Relaxed structures from a DFT study of one In atom on free-standing graphene with a divacancy whose 4 rim atoms are replaced by O

They can include metastable forms and reference structures, such as a clean host or a free molecule. Learned potentials proposed many of the starting structures, and made any amorphous part.

A slab (C66InO4), relaxed in r2SCAN+rVV10:
71
Lattice="14.7285 0 0 -7.3642 12.7552 0 0 0 14" pbc="T T F"
C 6.747 0.358 6.149
C 1.851 1.816 6.138
C 4.306 1.794 6.137
C 6.767 1.77 6.141
C 0.645 2.512 6.139
C 3.077 2.507 6.117
C 5.529 2.482 6.126
C 8 2.473 6.144
C 0.63 3.92 6.117
C 3.075 3.912 6.089
C 5.534 3.901 6.103
C 7.997 3.886 6.131
C -0.601 4.627 6.136
C 1.849 4.62 6.089
C 4.308 4.612 6.084
C 6.762 4.599 6.109
C 9.222 4.59 6.141
C -3.066 6.023 6.145
C -0.618 6.031 6.125
C 1.838 6.038 6.084
C 4.299 6.021 6.075
C 6.752 6.011 6.101
C 9.214 6.009 6.137
C -1.853 6.747 6.138
C 0.609 6.744 6.102
C 3.063 6.735 6.075
C 5.523 6.718 6.083
C 7.979 6.725 6.123
C 10.428 6.733 6.145
C 3.054 8.144 6.084
C 5.513 8.136 6.088
C 7.963 8.128 6.135
C -1.86 8.166 6.142
C 0.6 8.157 6.11
C 4.287 8.843 6.088
C 6.731 8.836 6.115
C -0.636 8.87 6.132
C 1.827 8.855 6.103
C 4.284 10.248 6.116
C 6.716 10.243 6.136
C -0.638 10.282 6.144
C 1.832 10.274 6.127
C 5.511 10.94 6.137
C 0.594 10.985 6.141
C 3.055 10.962 6.137
C 0.614 12.398 6.15
C 9.218 0.346 6.157
C 11.669 0.306 6.184
O 1.838 0.426 6.21
C 4.273 0.372 6.162
C 11.748 1.72 6.184
O -0.552 1.807 6.213
C 9.24 1.758 6.159
C 10.484 2.45 6.169
C 12.933 2.495 6.184
C -1.816 3.888 6.161
C 10.461 3.873 6.157
C 11.673 4.598 6.154
C -4.312 8.158 6.153
C -3.1 8.883 6.157
C 9.178 8.868 6.159
C -5.571 10.26 6.182
C -3.123 10.306 6.168
O 7.914 10.949 6.21
C -4.387 11.036 6.183
C -1.879 10.998 6.159
O 5.523 12.329 6.209
C -4.307 12.449 6.184
C -1.857 12.409 6.156
C 3.089 12.383 6.162
In 7.362 12.754 7.925

A slab (C66InO4), relaxed in r2SCAN+rVV10:
71
Lattice="14.7285 0 0 -7.3642 12.7552 0 0 0 14" pbc="T T F"
O 5.006 12.663 5.299
C 11.62 0.372 6.145
C 11.718 1.785 6.566
C 12.923 2.507 6.626
O -0.601 1.807 6.656
C 9.235 1.767 6.748
C 0.614 2.475 6.749
C 10.471 2.479 6.717
C -1.815 3.904 6.748
C 3.092 12.386 6.709
C 9.233 0.343 6.794
C 1.832 1.769 6.821
C 6.761 1.762 6.847
C 3.058 2.484 6.839
C 5.523 2.472 6.848
C 8 2.466 6.804
C 0.629 3.892 6.781
C 3.069 3.895 6.829
C 5.528 3.89 6.84
C 7.993 3.885 6.824
C 10.456 3.89 6.788
C -0.593 4.62 6.795
C 1.85 4.605 6.823
C 4.304 4.597 6.843
C 6.759 4.59 6.845
C 9.22 4.594 6.832
C 11.676 4.605 6.791
C 6.752 0.349 6.889
O 1.856 0.393 6.884
C 4.275 0.358 6.906
C 4.293 1.779 6.863
C -3.054 6.025 6.854
C -0.599 6.029 6.852
C 1.849 6.027 6.861
C 4.303 6.011 6.868
C 6.757 6.001 6.879
C 9.222 6.008 6.877
C -1.835 6.743 6.879
C 0.628 6.741 6.883
C 3.078 6.732 6.882
C 5.531 6.709 6.898
C 7.989 6.707 6.906
C 10.442 6.73 6.892
C -4.291 8.149 6.946
C 3.083 8.147 6.926
C -1.84 8.162 6.927
C 0.628 8.157 6.93
C -0.61 8.867 6.937
C -0.615 10.279 6.938
C 1.872 10.282 6.946
C -1.862 10.988 6.946
C 0.627 10.985 6.919
C 3.113 10.987 6.916
C -4.322 12.444 6.942
C -1.851 12.4 6.922
C 0.628 12.398 6.889
C 5.531 8.123 6.962
C 7.984 8.109 6.972
C 6.762 8.808 7.009
C 9.2 8.845 7.008
C -3.079 8.876 6.956
C 1.858 8.861 6.954
C 4.318 8.852 6.98
C -3.108 10.298 6.976
C -4.375 11.021 7.014
C -5.571 10.243 7.096
C 4.364 10.268 7.087
C 6.743 10.199 7.195
C 5.594 10.94 7.347
O 7.968 10.879 7.271
In 13.213 0.019 8.701

A slab (C66InO4), relaxed in r2SCAN+rVV10:
71
Lattice="14.7285 0 0 -7.3642 12.7552 0 0 0 14" pbc="T T F"
O 13.136 2.178 5.881
In 0.142 0.798 5.96
C 12.701 2.539 7.006
C -1.845 3.904 7.493
C 11.666 1.725 7.638
C -0.594 4.56 7.582
O 5.505 12.378 7.648
C 11.663 0.323 7.727
C 0.691 2.377 7.681
C 0.655 3.812 7.674
C 11.677 4.599 7.749
C -0.598 5.985 7.733
C 1.854 4.574 7.841
C -3.054 6.02 7.837
C 1.855 6.001 7.845
C -1.827 6.719 7.799
C 0.625 6.708 7.81
C 4.317 10.267 7.846
C 5.536 10.989 7.786
C 10.454 2.456 7.873
C 10.45 3.882 7.852
C 3.078 6.719 7.903
C 10.444 6.738 7.915
C -1.834 8.146 7.871
C 0.622 8.127 7.865
C 3.076 8.138 7.894
C -4.29 8.161 7.924
C 5.533 8.151 7.918
C 7.977 8.151 7.937
C -0.609 8.848 7.89
C 1.848 8.838 7.889
C -3.07 8.872 7.918
C 4.308 8.852 7.89
C 6.749 8.868 7.909
C 9.201 8.876 7.925
C -5.559 10.277 7.917
C 1.855 10.26 7.916
C 6.756 10.286 7.852
C 3.077 10.963 7.885
O 7.963 10.951 7.861
C 3.089 12.382 7.889
C 9.229 0.344 7.981
O 1.94 0.409 8.031
C 1.914 1.814 7.968
C 9.234 1.758 8.005
C 3.097 3.903 7.986
C 8.003 3.895 8.044
C 4.323 4.612 8.021
C 9.232 4.599 7.961
C 4.316 6.023 7.962
C 6.766 6.026 8.003
C 9.224 6.025 7.955
C 5.541 6.731 7.967
C 7.991 6.74 7.973
C -3.092 10.294 7.964
C -0.611 10.265 7.955
C -4.349 11.03 7.97
C -1.847 10.982 7.995
C 0.62 10.973 7.966
C 0.634 12.388 8.018
C -4.27 12.452 8.03
C 6.773 0.347 8.072
C 4.323 0.364 8.084
C 4.346 1.786 8.119
C 6.785 1.767 8.101
C 3.129 2.496 8.069
C 5.561 2.485 8.114
C 8.006 2.477 8.07
C 5.551 3.905 8.081
C 6.775 4.61 8.055
C -1.821 12.395 8.057

A slab (C66InO4), relaxed in r2SCAN+rVV10:
71
Lattice="14.7285 0 0 -7.3642 12.7552 0 0 0 14" pbc="T T F"
O 12.055 0.297 5.872
In 6.745 12.229 5.951
C 11.519 0.494 6.994
C 3.063 12.409 7.477
O -0.603 1.808 7.634
C 11.704 1.798 7.625
C 3.12 10.996 7.571
C 9.22 0.351 7.73
C 12.917 2.501 7.715
C 1.883 10.288 7.718
C 4.391 10.289 7.673
C 5.652 10.974 7.678
O 1.862 0.391 7.841
C 1.834 1.77 7.839
C 9.228 1.772 7.838
C 0.616 2.474 7.777
C 0.632 3.891 7.843
C 1.869 8.868 7.804
C 4.33 8.87 7.85
C -0.607 10.278 7.844
C 0.632 10.985 7.775
C 0.624 12.398 7.811
C 6.751 0.349 7.889
C 4.278 0.357 7.9
C 4.294 1.779 7.922
C 6.759 1.762 7.939
C 3.059 2.484 7.902
C 10.465 2.481 7.863
C -1.813 3.896 7.882
C 3.072 3.896 7.922
C -0.591 4.617 7.88
C 1.853 4.606 7.894
C -0.593 6.027 7.91
C 1.855 6.03 7.899
C 0.635 6.743 7.887
C 3.085 6.738 7.915
C -1.831 8.159 7.938
C 0.637 8.16 7.855
C 3.095 8.156 7.851
C -0.602 8.866 7.871
C -3.097 10.293 7.939
C -4.362 11.014 7.949
C -1.854 10.985 7.888
C -4.315 12.439 7.893
C -1.849 12.397 7.894
C 5.523 2.472 7.964
C 7.998 2.467 7.952
C 5.529 3.89 8.008
C 7.993 3.884 8.046
C 10.459 3.887 8.001
C 4.305 4.598 7.977
C 11.681 4.598 7.976
C -3.046 6.019 8.013
C 4.306 6.014 7.979
C -1.828 6.739 7.956
C 5.532 6.713 8.04
C -4.28 8.142 8.05
C 5.533 8.13 8.002
C -3.07 8.871 7.977
C -5.554 10.235 8.021
C 6.752 10.198 7.971
O 7.981 10.878 8.03
C 6.759 4.59 8.065
C 9.223 4.59 8.072
C 6.758 6.002 8.098
C 9.227 6.003 8.107
C 7.994 6.704 8.127
C 10.45 6.724 8.07
C 7.991 8.106 8.128
C 6.768 8.805 8.081
C 9.211 8.838 8.081
